Relaxed structures: P-3m1 Sm2O2S(01-11) on P42/ncm AuI(001)

5 cells of Sm2O2S(01-11) on 8 of AuI(001), with [10-1-1] along [120]; the film is strained by +1.8% and −1.7% in the plane and +0.3% along its normal. The learned potential PET-MAD placed the film on the substrate, for up to three pairs of terminations. DFT then relaxed up to 6 Å on each side of the interface, with the rest of the substrate held and the rest of the film rigid, and the same atoms of each slab alone.

The interface (48 Au, 48 I, 60 O, 30 S and 60 Sm atoms), relaxed in r2SCAN+rVV10:
246
Lattice="4.2777 8.5554 0 -12.8331 8.5554 0 0 0 50.4" pbc="T T F"
I 0 2.143 6.644
I -8.555 6.42 6.644
I -4.277 6.42 6.644
I 0 6.42 6.644
I -8.555 10.698 6.644
I -4.277 10.698 6.644
I 0 10.698 6.644
I -8.555 14.976 6.644
Au -1.066 3.21 8.81
Au -7.489 5.349 8.808
Au -3.211 5.349 8.808
Au 1.066 5.35 8.808
Au -9.621 7.488 8.81
Au -5.343 7.488 8.81
Au -1.066 7.488 8.81
Au 3.212 7.488 8.81
Au -11.767 9.627 8.808
Au -7.489 9.627 8.808
Au -3.211 9.627 8.808
Au 1.066 9.627 8.808
Au -9.621 11.765 8.81
Au -5.343 11.765 8.81
Au -1.066 11.765 8.81
Au -7.489 13.905 8.808
I -6.417 4.278 10.969
I -2.139 4.278 10.969
I 2.139 4.278 10.969
I -10.694 8.555 10.969
I -6.417 8.555 10.969
I -2.139 8.555 10.969
I 2.139 8.555 10.969
I -6.417 12.833 10.969
I 0 2.139 13.677
I -8.555 6.417 13.677
I -4.278 6.417 13.677
I 0 6.416 13.677
I -8.555 10.694 13.677
I -4.278 10.694 13.677
I 0 10.694 13.677
I -8.555 14.972 13.677
Au -1.069 1.069 15.823
Au -3.208 3.208 15.823
Au 1.069 3.208 15.823
Au -5.347 5.347 15.823
Au -1.069 5.347 15.823
Au -7.486 7.486 15.823
Au -3.208 7.486 15.823
Au 1.069 7.486 15.823
Au -9.625 9.625 15.823
Au -5.347 9.625 15.823
Au -1.069 9.625 15.823
Au -7.486 11.764 15.823
Au -3.208 11.764 15.823
Au -9.625 13.902 15.823
Au -5.347 13.902 15.823
Au -7.486 16.041 15.823
I -6.417 4.278 17.969
I -2.139 4.278 17.969
I 2.139 4.278 17.969
I -10.694 8.555 17.969
I -6.417 8.555 17.969
I -2.139 8.555 17.969
I 2.139 8.555 17.969
I -6.417 12.833 17.969
I -4.324 6.449 20.541
I 0.044 6.402 20.607
I 0.08 2.104 20.745
I -8.587 6.393 20.695
I -4.223 10.645 20.693
I 0.018 10.706 20.671
I -8.566 15.001 20.658
I -8.508 10.703 20.952
Au -3.176 5.373 22.647
Au -1.113 3.352 22.713
Au -1.035 7.509 22.734
Au -7.434 5.31 22.797
Au 1.069 5.46 22.849
Au -5.257 7.406 22.812
Au 3.212 7.552 22.801
Au -3.097 9.526 22.799
Au 1.118 9.622 22.794
Au -1.087 11.829 22.78
Au -9.564 7.427 22.902
Au -7.326 9.474 22.941
Au -11.678 9.623 22.904
Au -5.261 11.668 22.869
Au -9.715 11.909 22.948
Au -7.538 14.021 22.866
I -2.24 4.359 24.882
I -6.507 12.75 24.898
I -1.878 8.621 24.975
I -10.416 8.708 25.036
I 2.367 8.788 24.968
I -2.194 12.773 24.998
I 1.974 4.393 25.093
I -6.116 8.468 25.071
O -0.62 0.703 27.741
O -4.055 7.541 27.724
O -5.763 10.97 27.717
O -7.485 14.378 27.71
O -2.339 4.114 27.767
Sm -0.529 2.877 28.33
Sm -2.26 6.31 28.316
S -8.71 7.35 28.347
Sm -11.666 7.998 28.302
Sm -3.978 9.723 28.308
S -10.414 10.777 28.347
Sm -5.681 13.151 28.315
S 0.689 5.647 28.353
S -1.004 9.074 28.373
S -2.722 12.479 28.399
Sm -4.174 3.199 28.736
Sm -5.887 6.629 28.695
Sm 1.818 8.332 28.71
Sm -7.595 10.052 28.697
Sm -9.306 13.47 28.69
O -5.825 8.799 29.444
O -7.533 12.22 29.449
O -9.246 15.634 29.449
O -2.395 1.945 29.462
O -4.115 5.379 29.454
O -1.771 6.546 30.548
O -11.177 8.251 30.545
O -3.484 9.961 30.546
O -0.051 3.118 30.553
O -5.192 13.387 30.553
Sm 0.049 5.321 31.263
Sm -9.362 7.031 31.26
Sm -1.667 8.743 31.267
Sm -11.068 10.448 31.263
Sm -3.379 12.163 31.268
S -6.507 6.319 31.472
S 1.193 8.028 31.475
S -8.216 9.741 31.47
S -0.515 11.452 31.483
S -9.93 13.162 31.471
Sm -1.914 2.176 31.675
Sm -3.631 5.604 31.67
Sm -5.344 9.023 31.666
Sm -7.054 12.446 31.668
Sm -8.761 15.865 31.666
O -0.093 0.944 32.378
O -1.806 4.37 32.376
O -3.52 7.792 32.38
O -5.232 11.211 32.379
O -6.941 14.635 32.378
O 0.46 5.554 33.562
O -8.95 7.265 33.562
O -1.251 8.976 33.562
O -10.662 10.688 33.562
O -2.962 12.399 33.562
Sm -7.182 6.085 34.29
Sm 0.518 7.796 34.29
Sm -8.893 9.507 34.29
Sm -1.194 11.218 34.29
Sm -10.604 12.93 34.29
S -2.556 1.879 34.47
S -4.267 5.301 34.47
S 3.433 7.012 34.47
S -5.978 8.723 34.47
S -7.689 12.146 34.47
Sm 0.363 1.092 34.648
Sm -1.348 4.514 34.648
Sm -3.059 7.937 34.648
Sm -4.77 11.359 34.648
Sm -6.481 14.781 34.648
O 0.418 3.334 35.379
O -1.293 6.756 35.379
O -10.704 8.467 35.379
O -3.004 10.178 35.379
O -4.715 13.6 35.379
O -6.719 6.242 36.584
O 0.981 7.953 36.584
O -8.43 9.664 36.584
O -0.731 11.375 36.584
O -10.141 13.086 36.584
Sm -4.951 5.062 37.312
Sm 2.749 6.773 37.312
Sm -6.662 8.484 37.312
Sm 1.038 10.195 37.312
Sm -8.373 11.906 37.312
S -0.324 0.856 37.492
S -2.035 4.278 37.492
S -3.747 7.7 37.492
S -5.458 11.122 37.492
S -7.169 14.544 37.492
Sm 0.883 3.491 37.67
Sm -0.828 6.913 37.67
Sm -10.239 8.624 37.67
Sm -2.539 10.336 37.67
Sm -4.25 13.758 37.67
O 0.938 5.733 38.4
O -8.473 7.444 38.4
O -0.773 9.155 38.4
O -10.184 10.866 38.4
O -2.484 12.577 38.4
O -4.498 5.212 39.518
O 3.201 6.923 39.518
O -6.209 8.634 39.518
O 1.49 10.345 39.518
O -7.92 12.056 39.518
Sm -2.726 3.955 40.175
Sm -4.437 7.377 40.175
Sm 3.263 9.088 40.175
Sm -6.148 10.799 40.175
Sm -7.859 14.221 40.175
S 0.172 3.244 40.359
S -1.539 6.666 40.359
S -10.95 8.377 40.359
S -3.25 10.088 40.359
S -4.961 13.51 40.359
Sm -6.362 4.255 40.606
Sm 1.338 5.966 40.606
Sm -8.073 7.677 40.606
Sm -0.373 9.388 40.606
Sm -9.784 11.099 40.606
O -6.287 6.441 41.255
O 1.413 8.152 41.255
O -7.998 9.863 41.255
O -0.298 11.574 41.255
O -9.709 13.285 41.255
O -0.524 0.758 42.322
O -2.235 4.18 42.322
O -3.946 7.603 42.322
O -5.657 11.025 42.322
O -7.368 14.447 42.322
Sm -0.495 2.912 43.005
Sm -2.207 6.334 43.005
Sm -11.617 8.045 43.005
Sm -3.918 9.757 43.005
Sm -5.629 13.179 43.005
Sm -4.059 3.268 43.407
S 0.608 5.605 43.395
Sm -5.771 6.691 43.407
S -8.802 7.316 43.395
Sm 1.929 8.402 43.407
S -1.103 9.027 43.395
Sm -7.482 10.113 43.407
S -10.514 10.738 43.395
S -2.814 12.449 43.395
Sm -9.193 13.535 43.407
O -2.321 1.997 43.96
O -4.032 5.419 43.96
O -5.744 8.841 43.96
O -7.455 12.264 43.96
O -9.166 15.686 43.96

The strained slab of P-3m1 Sm2O2S(01-11) alone (60 O, 30 S and 60 Sm atoms), relaxed in r2SCAN+rVV10:
150
Lattice="4.2777 8.5554 0 -12.8331 8.5554 0 0 0 30.24" pbc="T T F"
O -0.661 0.686 6.834
O -2.372 4.109 6.834
O -4.083 7.53 6.834
O -5.794 10.953 6.834
O -7.505 14.375 6.834
Sm -0.577 2.867 7.439
Sm -2.288 6.289 7.439
Sm -11.699 8 7.439
Sm -3.999 9.711 7.439
Sm -5.71 13.133 7.439
S 0.682 5.635 7.469
S -8.729 7.346 7.469
S -1.029 9.057 7.469
S -10.44 10.768 7.469
S -2.74 12.479 7.469
Sm -4.198 3.195 7.841
Sm -5.909 6.617 7.841
Sm 1.791 8.328 7.841
Sm -7.62 10.039 7.841
Sm -9.331 13.462 7.841
O -2.423 1.944 8.584
O -4.134 5.366 8.584
O -5.845 8.788 8.584
O -7.556 12.21 8.584
O -9.267 15.633 8.584
O -0.08 3.112 9.677
O -1.791 6.534 9.677
O -11.202 8.245 9.678
O -3.502 9.957 9.678
O -5.213 13.379 9.678
Sm 0.024 5.31 10.39
Sm -9.387 7.021 10.39
Sm -1.688 8.732 10.39
Sm -11.098 10.443 10.39
Sm -3.398 12.154 10.39
S -6.531 6.309 10.608
S 1.169 8.021 10.608
S -8.242 9.732 10.608
S -0.542 11.443 10.608
S -9.953 13.154 10.608
Sm -1.942 2.171 10.805
Sm -3.653 5.593 10.805
Sm -5.364 9.016 10.805
Sm -7.075 12.438 10.805
Sm -8.786 15.86 10.805
O -0.121 0.938 11.506
O -1.832 4.36 11.506
O -3.543 7.782 11.506
O -5.254 11.204 11.506
O -6.966 14.627 11.506
O 0.433 5.546 12.7
O -8.978 7.257 12.7
O -1.278 8.968 12.7
O -10.689 10.679 12.7
O -2.989 12.39 12.7
Sm -7.21 6.077 13.428
Sm 0.49 7.788 13.428
Sm -8.921 9.499 13.428
Sm -1.221 11.21 13.428
Sm -10.632 12.921 13.428
S -2.583 1.871 13.609
S -4.294 5.293 13.609
S 3.406 7.004 13.609
S -6.005 8.715 13.609
S -7.716 12.137 13.609
Sm 0.336 1.084 13.786
Sm -1.375 4.506 13.786
Sm -3.086 7.928 13.786
Sm -4.797 11.35 13.786
Sm -6.508 14.772 13.786
O 0.391 3.325 14.517
O -1.32 6.748 14.517
O -10.731 8.459 14.517
O -3.031 10.17 14.517
O -4.743 13.592 14.517
O -6.746 6.234 15.722
O 0.953 7.945 15.722
O -8.457 9.656 15.722
O -0.758 11.367 15.722
O -10.169 13.078 15.722
Sm -4.978 5.053 16.45
Sm 2.722 6.765 16.45
Sm -6.689 8.476 16.45
Sm 1.011 10.187 16.45
Sm -8.4 11.898 16.45
S -0.352 0.847 16.63
S -2.063 4.27 16.63
S -3.774 7.692 16.63
S -5.485 11.114 16.63
S -7.196 14.536 16.63
Sm 0.856 3.483 16.808
Sm -0.855 6.905 16.808
Sm -10.266 8.616 16.808
Sm -2.566 10.327 16.808
Sm -4.277 13.749 16.808
O 0.911 5.724 17.538
O -8.5 7.435 17.538
O -0.8 9.146 17.538
O -10.211 10.858 17.538
O -2.511 12.569 17.538
O -4.526 5.204 18.656
O 3.174 6.915 18.656
O -6.237 8.626 18.656
O 1.463 10.337 18.656
O -7.948 12.048 18.656
Sm -2.753 3.946 19.313
Sm -4.465 7.368 19.313
Sm 3.235 9.079 19.313
Sm -6.176 10.791 19.313
Sm -7.887 14.213 19.313
S 0.145 3.235 19.497
S -1.566 6.657 19.497
S -10.977 8.368 19.497
S -3.277 10.079 19.497
S -4.989 13.502 19.497
Sm 1.311 5.957 19.745
Sm -8.1 7.669 19.745
Sm -0.4 9.38 19.745
Sm -9.811 11.091 19.745
Sm -2.111 12.802 19.745
O -6.314 6.432 20.393
O 1.386 8.143 20.393
O -8.025 9.854 20.393
O -0.325 11.565 20.393
O -9.736 13.277 20.393
O -0.551 0.75 21.46
O -2.262 4.172 21.46
O -3.973 7.594 21.46
O -5.684 11.016 21.46
O -7.395 14.438 21.46
Sm -0.523 2.904 22.143
Sm -2.234 6.326 22.143
Sm -11.645 8.037 22.143
Sm -3.945 9.748 22.143
Sm -5.656 13.17 22.143
Sm -4.087 3.26 22.545
S 0.581 5.597 22.534
Sm -5.798 6.682 22.545
S -8.83 7.308 22.534
Sm 1.902 8.393 22.545
S -1.13 9.019 22.534
Sm -7.509 10.104 22.545
S -10.541 10.73 22.534
S -2.841 12.441 22.534
Sm -9.22 13.527 22.545
O -2.348 1.989 23.099
O -4.06 5.411 23.099
O -5.771 8.833 23.099
O -7.482 12.255 23.099
O -9.193 15.677 23.099
